Relaxed crystal structures

La2Co5C3 (P4/mbm), relaxed in r2SCAN:
{"group": "P4/mbm", "cell": {"a": 8.288, "c": 4.004}, "sites": [["La", "4g", 0.1626, 0.6626, 0], ["Co", "8j", 0.0785, 0.2138, 0.5], ["Co", "2a", 0, 0, 0], ["C", "2b", 0, 0, 0.5], ["C", "4h", 0.4412, 0.9412, 0.5]]}
